Relaxed structures: P-6m2 TaN(10-10) on F-43m AlP(110)

12 cells of TaN(10-10) on 5 of AlP(110), with [1-21-1] along [1-11]; the film is strained by +4.5% and −0.3% in the plane and −0.9% along its normal. The learned potential PET-MAD placed the film on the substrate, for up to three pairs of terminations. DFT then relaxed up to 6 Å on each side of the interface, with the rest of the substrate held and the rest of the film rigid, and the same atoms of each slab alone.

The interface (50 Al, 60 N, 50 P and 60 Ta atoms), relaxed in r2SCAN+rVV10:
220
Lattice="-7.7267 5.4636 0 -3.8633 -10.9272 0 0 0 43.2" pbc="T T F"
P -3.868 -9.705 6.554
P -7.732 -4.241 6.554
P -3.868 -4.241 6.554
P -7.732 1.223 6.554
P -3.868 1.223 6.554
Al -5.799 -8.601 7.161
Al -9.663 -3.137 7.161
Al -5.799 -3.137 7.161
Al -1.936 -3.137 7.161
Al -5.799 2.326 7.161
Al -3.864 -10.924 8.576
Al -7.728 -5.461 8.576
Al -3.864 -5.461 8.576
Al -7.728 0.003 8.576
Al -3.864 0.003 8.576
P -5.797 -6.829 8.671
P -9.66 -1.365 8.671
P -5.797 -1.365 8.671
P -1.934 -1.365 8.671
P -5.797 4.099 8.671
P -3.863 -9.585 10.569
Al -5.794 -8.21 10.608
P -7.727 -4.122 10.569
P -3.863 -4.122 10.569
Al -9.657 -2.747 10.608
Al -5.794 -2.747 10.608
Al -1.93 -2.747 10.608
P -7.727 1.342 10.569
P -3.863 1.342 10.569
Al -5.794 2.717 10.608
P -5.795 -6.83 12.516
Al -7.727 -5.464 12.516
Al -3.863 -5.464 12.516
P -9.658 -1.366 12.516
P -5.795 -1.366 12.516
P -1.932 -1.366 12.516
Al -7.727 0 12.516
Al -3.863 0 12.516
Al 0 0 12.516
P -5.795 4.098 12.516
P -3.863 -9.561 14.447
Al -5.795 -8.195 14.447
P -7.727 -4.098 14.447
P -3.863 -4.098 14.447
Al -9.658 -2.732 14.447
Al -5.795 -2.732 14.447
Al -1.932 -2.732 14.447
P -7.727 1.366 14.447
P -3.863 1.366 14.447
Al -5.795 2.732 14.447
P -5.795 -6.83 16.379
Al -7.727 -5.464 16.379
Al -3.863 -5.464 16.379
P -9.658 -1.366 16.379
P -5.795 -1.366 16.379
P -1.932 -1.366 16.379
Al -7.727 0 16.379
Al -3.863 0 16.379
Al 0 0 16.379
P -5.795 4.098 16.379
P -3.863 -9.561 18.311
Al -5.795 -8.195 18.311
P -7.727 -4.098 18.311
P -3.863 -4.098 18.311
Al -9.658 -2.732 18.311
Al -5.795 -2.732 18.311
Al -1.932 -2.732 18.311
P -7.727 1.366 18.311
P -3.863 1.366 18.311
Al -5.795 2.732 18.311
Al -3.865 -5.553 20.178
P -5.759 -1.31 20.156
P -1.892 -1.302 20.162
Al -7.722 -0.037 20.227
P -5.86 -6.816 20.298
Al -7.809 -5.463 20.253
Al -11.567 -5.423 20.27
P -9.651 -1.401 20.268
Al -3.822 0.068 20.321
P -5.827 4.05 20.252
P -3.758 -4.009 21.914
Al -5.799 -2.848 21.898
Al -1.78 -2.74 21.988
P -3.949 -9.435 22.186
P -7.804 -4.063 22.173
P -7.712 1.202 22.229
Al -5.828 2.616 22.161
Al -5.856 -8.109 22.304
Al -9.731 -2.672 22.275
P -3.841 1.342 22.379
P -5.66 -1.718 23.838
P -5.982 4.157 23.838
P -1.76 -1.579 23.931
Al -3.872 -10.834 24.044
Al -7.975 -5.522 24.036
Al -3.731 -0.493 24.005
P -5.719 -6.363 24.133
Al -4.072 -4.646 24.078
Al -7.322 -0.192 24.134
P -9.826 -1.155 24.278
N -11.284 -4.653 25.816
N -4.363 -3.843 25.804
N -5.431 -6.543 25.893
N -8.208 -5.486 25.941
N -10.176 -1.884 25.868
N -3.594 -0.831 25.939
N -6.532 -0.003 25.915
N -7.397 -2.868 26.033
N -2.516 1.749 26.043
N -9.237 0.884 26.102
N -5.373 2.604 26.134
N -8.226 3.538 26.186
Ta -2.445 -2.785 26.532
Ta -5.448 -1.897 26.511
Ta -4.493 -8.341 26.635
Ta -9.2 -3.736 26.643
Ta -6.381 4.405 26.579
Ta -7.37 -7.419 26.684
Ta -3.392 -5.542 26.695
Ta -6.361 -4.621 26.658
Ta -8.303 -0.985 26.701
Ta -1.591 -0.075 26.665
Ta -4.475 0.882 26.729
Ta -7.366 1.774 26.753
N -4.914 -9.657 28.331
N -3.954 -6.928 28.299
N -6.841 -6.001 28.327
N -9.755 -5.101 28.292
N -3.011 -4.177 28.338
N -5.864 -3.272 28.301
N -8.796 -2.37 28.344
N -2.06 -1.443 28.334
N -4.957 -0.554 28.323
N -7.824 0.361 28.391
N -3.945 2.202 28.396
N -6.844 3.101 28.418
Ta -3.967 -2.359 29.142
Ta -5.884 -7.826 29.178
Ta -8.792 -6.91 29.186
Ta -4.917 -5.094 29.168
Ta -7.819 -4.186 29.172
Ta -10.717 -3.28 29.157
Ta -6.841 -1.461 29.172
Ta -9.754 -0.54 29.193
Ta -2.99 0.365 29.197
Ta -5.89 1.277 29.215
Ta -8.806 2.2 29.198
Ta -7.821 4.919 29.182
N -5.406 -6.461 30.855
N -8.303 -5.551 30.855
N -11.201 -4.64 30.855
N -4.44 -3.73 30.855
N -7.338 -2.819 30.855
N -10.235 -1.908 30.855
N -3.474 -0.998 30.855
N -6.372 -0.087 30.855
N -9.269 0.823 30.855
N -2.508 1.734 30.855
N -5.406 2.645 30.855
N -8.303 3.555 30.855
Ta -4.443 -8.283 31.691
Ta -7.34 -7.372 31.691
Ta -3.477 -5.551 31.691
Ta -6.375 -4.64 31.691
Ta -9.272 -3.73 31.691
Ta -2.511 -2.819 31.691
Ta -5.409 -1.908 31.691
Ta -8.306 -0.998 31.691
Ta -1.546 -0.087 31.691
Ta -4.443 0.823 31.691
Ta -7.341 1.734 31.691
Ta -6.375 4.466 31.691
N -4.928 -9.649 33.359
N -3.962 -6.917 33.359
N -6.86 -6.007 33.359
N -9.757 -5.096 33.359
N -2.996 -4.185 33.359
N -5.894 -3.275 33.359
N -8.791 -2.364 33.359
N -2.03 -1.454 33.359
N -4.928 -0.543 33.359
N -7.825 0.368 33.359
N -3.962 2.189 33.359
N -6.86 3.1 33.359
Ta -5.89 -7.827 34.207
Ta -8.788 -6.916 34.207
Ta -4.924 -5.095 34.207
Ta -7.822 -4.184 34.207
Ta -10.719 -3.274 34.207
Ta -3.959 -2.363 34.207
Ta -6.856 -1.452 34.207
Ta -9.754 -0.542 34.207
Ta -2.993 0.369 34.207
Ta -5.89 1.279 34.207
Ta -8.788 2.19 34.207
Ta -7.822 4.922 34.207
N -5.408 -6.461 35.887
N -8.306 -5.55 35.887
N -11.203 -4.64 35.887
N -4.442 -3.729 35.887
N -7.34 -2.819 35.887
N -10.238 -1.908 35.887
N -3.477 -0.997 35.887
N -6.374 -0.087 35.887
N -9.272 0.824 35.887
N -2.511 1.734 35.887
N -5.408 2.645 35.887
N -8.306 3.556 35.887
Ta -4.441 -8.281 36.671
Ta -7.339 -7.37 36.671
Ta -3.475 -5.549 36.671
Ta -6.373 -4.638 36.671
Ta -9.27 -3.728 36.671
Ta -2.51 -2.817 36.671
Ta -5.407 -1.906 36.671
Ta -8.305 -0.996 36.671
Ta -1.544 -0.085 36.671
Ta -4.441 0.825 36.671
Ta -7.339 1.736 36.671
Ta -6.373 4.468 36.671

The strained slab of P-6m2 TaN(10-10) alone (60 N and 60 Ta atoms), relaxed in r2SCAN+rVV10:
120
Lattice="-7.7267 5.4636 0 -3.8633 -10.9272 0 0 0 24" pbc="T T F"
N -5.415 -6.472 6.702
N -8.313 -5.561 6.702
N -11.21 -4.651 6.702
N -4.45 -3.74 6.702
N -7.347 -2.83 6.702
N -10.245 -1.919 6.702
N -3.484 -1.008 6.702
N -6.381 -0.098 6.702
N -9.279 0.813 6.702
N -2.518 1.723 6.702
N -5.415 2.634 6.702
N -8.313 3.545 6.702
Ta -4.449 -8.293 7.276
Ta -7.347 -7.382 7.276
Ta -3.483 -5.561 7.276
Ta -6.381 -4.651 7.276
Ta -9.278 -3.74 7.276
Ta -2.518 -2.829 7.276
Ta -5.415 -1.919 7.276
Ta -8.313 -1.008 7.276
Ta -1.552 -0.098 7.276
Ta -4.449 0.813 7.276
Ta -7.347 1.724 7.276
Ta -6.381 4.455 7.276
N -4.932 -9.659 9.021
N -3.967 -6.927 9.021
N -6.864 -6.017 9.021
N -9.761 -5.106 9.021
N -3.001 -4.196 9.021
N -5.898 -3.285 9.021
N -8.796 -2.374 9.021
N -2.035 -1.464 9.021
N -4.932 -0.553 9.021
N -7.83 0.357 9.021
N -3.967 2.179 9.021
N -6.864 3.089 9.021
Ta -5.898 -7.838 9.846
Ta -8.796 -6.927 9.846
Ta -4.932 -5.106 9.846
Ta -7.83 -4.196 9.846
Ta -10.727 -3.285 9.846
Ta -3.966 -2.374 9.846
Ta -6.864 -1.464 9.846
Ta -9.761 -0.553 9.846
Ta -3.001 0.357 9.846
Ta -5.898 1.268 9.846
Ta -8.796 2.179 9.846
Ta -7.83 4.91 9.846
N -5.414 -6.472 11.523
N -8.312 -5.562 11.523
N -11.209 -4.651 11.523
N -4.448 -3.74 11.523
N -7.346 -2.83 11.523
N -10.243 -1.919 11.523
N -3.482 -1.009 11.523
N -6.38 -0.098 11.523
N -9.278 0.813 11.523
N -2.517 1.723 11.523
N -5.414 2.634 11.523
N -8.312 3.544 11.523
Ta -4.451 -8.293 12.36
Ta -7.349 -7.383 12.36
Ta -3.485 -5.562 12.36
Ta -6.383 -4.651 12.36
Ta -9.28 -3.74 12.36
Ta -2.519 -2.83 12.36
Ta -5.417 -1.919 12.36
Ta -8.315 -1.009 12.36
Ta -1.554 -0.098 12.36
Ta -4.451 0.813 12.36
Ta -7.349 1.723 12.36
Ta -6.383 4.455 12.36
N -4.936 -9.66 14.028
N -3.97 -6.928 14.028
N -6.868 -6.017 14.028
N -9.765 -5.107 14.028
N -3.004 -4.196 14.028
N -5.902 -3.286 14.028
N -8.799 -2.375 14.028
N -2.039 -1.464 14.028
N -4.936 -0.554 14.028
N -7.834 0.357 14.028
N -3.97 2.178 14.028
N -6.868 3.089 14.028
Ta -5.898 -7.837 14.875
Ta -8.796 -6.927 14.875
Ta -4.933 -5.106 14.875
Ta -7.83 -4.195 14.875
Ta -10.728 -3.284 14.875
Ta -3.967 -2.374 14.875
Ta -6.864 -1.463 14.875
Ta -9.762 -0.553 14.875
Ta -3.001 0.358 14.875
Ta -5.898 1.269 14.875
Ta -8.796 2.179 14.875
Ta -7.83 4.911 14.875
N -5.417 -6.472 16.556
N -8.314 -5.561 16.556
N -11.211 -4.651 16.556
N -4.451 -3.74 16.556
N -7.348 -2.83 16.556
N -10.246 -1.919 16.556
N -3.485 -1.008 16.556
N -6.382 -0.098 16.556
N -9.28 0.813 16.556
N -2.519 1.724 16.556
N -5.417 2.634 16.556
N -8.314 3.545 16.556
Ta -4.449 -8.291 17.339
Ta -7.347 -7.381 17.339
Ta -3.484 -5.56 17.339
Ta -6.381 -4.649 17.339
Ta -9.279 -3.739 17.339
Ta -2.518 -2.828 17.339
Ta -5.415 -1.917 17.339
Ta -8.313 -1.007 17.339
Ta -1.552 -0.096 17.339
Ta -4.449 0.814 17.339
Ta -7.347 1.725 17.339
Ta -6.381 4.457 17.339
